Relaxed surfaces of GaSbO4 (P21/c)

Miller indices refer to the conventional cell with roughly a = 6.1 Å, b = 4.6 Å, c = 5.5 Å, beta = 123.5°. A slab's termination, or an adsorbate's site, needn't be the most stable one. Unless it was free, the lattice is the bulk crystal's, which may come from another functional.

A (011) slab (8 Ga, 32 O and 8 Sb atoms), relaxed in r2SCAN+rVV10:
48
Lattice="6.0568 0 0 2.9904 6.5216 0 0 0 26.6173" pbc="T T F"
O 9.042 6.519 7.022
O 5.997 6.51 7.094
Ga 4.556 0.006 8.136
Sb 1.473 -0.001 8.215
O 1.515 2.04 8.295
O 4.518 2.064 8.259
O 4.495 4.486 8.338
O 7.535 4.468 8.282
Sb 6.031 3.256 8.533
Ga 3.001 3.269 8.642
O 0.013 0.022 9.6
O 3.012 0.016 9.615
O 6.042 3.244 10.458
O 2.997 3.253 10.511
Ga 2.996 6.518 11.535
Sb 3.03 0.002 11.56
O 7.545 5.231 11.645
O 4.521 5.257 11.648
O 1.505 1.287 11.687
O 4.535 1.261 11.665
Sb 1.496 3.257 11.795
Ga 4.53 3.266 11.793
O 3.023 3.274 13.034
O 6.042 3.272 13.003
O 3.005 6.506 13.614
O 6.024 6.504 13.583
Sb 4.561 -0.001 14.822
Ga 4.518 6.512 14.824
O 4.552 1.969 14.931
O 1.522 1.996 14.952
O 4.526 4.521 14.969
O 7.559 4.547 14.972
Sb 3.027 3.254 15.057
Ga 6.051 3.26 15.082
O 3.06 0.004 16.106
O 0.015 0.013 16.16
O 3.045 3.24 17.003
O 6.044 3.234 17.017
Ga 6.046 6.509 17.975
Sb 0.026 0.001 18.085
O 4.541 1.216 18.322
O 4.552 5.292 18.279
O 7.569 5.31 18.336
O 1.539 1.192 18.358
Sb 4.584 3.257 18.403
Ga 1.501 3.25 18.482
O 3.05 3.268 19.524
O 6.062 3.259 19.595

A (010) slab (6 Ga, 24 O and 6 Sb atoms), relaxed in r2SCAN+rVV10:
36
Lattice="5.4989 0 0 2.205 5.0829 0 0 0 27.6307" pbc="T T F"
O 5.212 1.636 7.043
O 3.628 4.236 7.027
Sb 3.889 2.617 8.014
Ga 0.146 0.086 8.07
O 3.864 0.742 8.881
O 2.203 3.253 8.862
O 1.178 0.768 9.519
O 5.008 3.305 9.473
Sb 2.793 0.017 10.351
Ga 1.124 2.553 10.363
O 6.554 4.316 11.236
O 2.706 1.784 11.262
O 5.441 1.776 11.778
O 3.82 4.328 11.759
Ga 0.038 0.017 12.663
Sb 3.883 2.557 12.662
O 3.959 0.787 13.569
O 2.329 3.341 13.551
O 1.226 0.799 14.079
O 5.062 3.328 14.062
Sb 2.781 0.016 14.968
Ga 1.141 2.559 14.968
O 2.717 1.787 15.872
O 6.543 4.318 15.853
O 5.452 1.774 16.394
O 3.808 4.326 16.369
Ga 0.022 0.012 17.268
Sb 3.895 2.558 17.279
O 2.28 3.31 18.112
O 3.906 0.763 18.158
O 4.967 3.283 18.75
O 1.101 0.711 18.768
Sb 2.787 0.076 19.616
Ga 1.249 2.628 19.56
O 2.526 1.694 20.603
O 6.314 4.177 20.588

A (001) slab (6 Ga, 24 O and 6 Sb atoms), relaxed in r2SCAN+rVV10:
36
Lattice="4.6083 0 0 0 6.0568 0 0 0 27.5999" pbc="T T F"
O 1.553 0.022 7.018
O 1.643 3.063 7.03
Ga 2.12 1.514 8.029
Sb 2.24 4.596 8.011
O 3.306 3.041 8.835
O 3.312 6.055 8.825
O 0.906 1.527 9.5
O 0.951 4.542 9.488
Sb 4.566 3.033 10.336
Ga 4.578 6.048 10.335
O 3.645 1.5 11.209
O 3.669 4.534 11.208
O 1.338 3.017 11.767
O 1.365 6.049 11.777
Sb 2.268 1.494 12.643
Ga 2.265 4.523 12.647
O 3.169 2.996 13.512
O 3.19 6.029 13.53
O 0.886 1.485 14.07
O 0.865 4.518 14.088
Ga 4.569 2.991 14.953
Sb 4.572 6.02 14.956
O 3.67 1.465 15.823
O 3.642 4.497 15.833
O 1.365 2.98 16.392
O 1.341 6.014 16.391
Ga 2.274 1.466 17.265
Sb 2.262 4.481 17.264
O 3.256 2.972 18.112
O 3.21 5.986 18.1
O 1.008 1.459 18.775
O 1.002 4.473 18.765
Sb 4.545 2.918 19.589
Ga 4.424 6 19.571
O 3.857 1.435 20.581
O 3.947 4.451 20.57

A (10-1) slab (6 Ga, 24 O and 6 Sb atoms), relaxed in r2SCAN+rVV10:
36
Lattice="4.6083 0 0 0 5.4989 0 0 0 28.5537" pbc="T T F"
O 3.748 1.61 7.097
O 3.136 4.352 7.132
Sb 2.463 2.774 7.933
Ga 4.336 0.107 7.991
O 1.414 1.225 8.625
O 0.882 3.955 8.625
O 3.202 2.698 9.752
O 3.706 5.432 9.764
Sb 0.05 3.851 10.442
Ga 2.276 1.121 10.478
O 0.897 2.285 11.239
O 1.416 5.031 11.235
O 3.193 1.034 12.241
O 3.743 3.793 12.226
Ga 0.005 2.212 13.011
Sb 2.337 4.956 13.007
O 0.921 0.628 13.771
O 1.447 3.39 13.772
O 3.751 2.122 14.782
O 3.225 4.884 14.783
Sb 0.033 0.557 15.547
Ga 2.309 3.3 15.543
O 1.439 1.719 16.328
O 0.889 4.479 16.312
O 3.72 0.481 17.318
O 3.202 3.228 17.315
Sb 2.354 1.661 18.112
Ga 4.58 4.392 18.076
O 1.402 0.081 18.79
O 0.897 2.815 18.801
O 3.186 1.557 19.929
O 3.718 4.288 19.928
Sb 0.159 2.738 20.62
Ga 2.032 5.406 20.563
O 0.832 1.161 21.422
O 1.443 3.902 21.457

A (011) slab (12 Ga, 48 O and 12 Sb atoms), relaxed in r2SCAN+rVV10 with the first 24 atoms held:
72
Lattice="6.0568 0 0 2.9904 6.5216 0 0 0 33.1389" pbc="T T F"
O 2.997 6.505 13.686
O 6.028 6.502 13.662
O 1.527 2.004 14.925
O 4.553 1.979 14.922
Sb 3.028 3.256 14.939
Ga 6.057 3.256 14.939
Ga 4.524 6.517 14.939
Sb 7.552 6.517 14.939
O 4.53 4.509 14.953
O 7.561 4.534 14.956
O 0.029 0.011 16.216
O 3.06 0.008 16.192
O 3.037 3.236 16.922
O 6.063 3.24 16.947
O 1.539 1.244 18.214
O 4.57 1.268 18.217
Ga 1.533 3.252 18.2
Sb 4.562 3.252 18.2
O 4.553 5.235 18.183
O 7.584 5.26 18.186
Sb 3.028 6.513 18.2
Ga 6.057 6.513 18.2
O 3.06 3.264 19.453
O 6.086 3.267 19.477
O 5.995 6.51 7.146
O 9.045 6.52 7.072
Ga 4.556 0.009 8.182
O 4.516 2.067 8.239
Sb 1.472 0.001 8.272
O 1.513 2.043 8.289
O 4.492 4.487 8.336
O 7.535 4.469 8.27
Sb 6.028 3.259 8.498
Ga 3 3.268 8.606
O 3.009 0.018 9.672
O 6.067 0.028 9.652
O 6.036 3.242 10.426
O 2.997 3.251 10.473
Sb 3.028 0.001 11.635
Ga 2.993 6.521 11.615
O 1.503 1.292 11.716
O 4.532 1.265 11.696
Ga 4.53 3.265 11.741
Sb 7.549 3.258 11.739
O 7.545 5.228 11.664
O 4.519 5.254 11.68
O 3.024 3.278 12.969
O 6.043 3.273 12.956
O 3.033 6.491 20.17
O 6.071 6.496 20.183
O 1.563 1.955 21.423
O 4.591 1.982 21.443
Sb 4.564 6.511 21.4
Ga 7.584 6.504 21.398
Ga 3.064 3.248 21.524
Sb 6.095 3.246 21.504
O 4.569 4.542 21.475
O 7.595 4.515 21.459
O 3.087 0.006 22.713
O 3.06 6.518 22.666
O 3.056 3.22 23.487
O 6.114 3.229 23.466
Ga 3.057 6.501 24.533
Sb 6.085 6.51 24.641
O 7.622 5.282 24.803
O 1.554 1.204 24.85
O 4.607 1.181 24.9
Sb 1.594 3.246 24.867
O 4.579 5.3 24.869
Ga 4.567 3.239 24.957
O 6.119 3.259 25.993
O 3.068 3.249 26.067
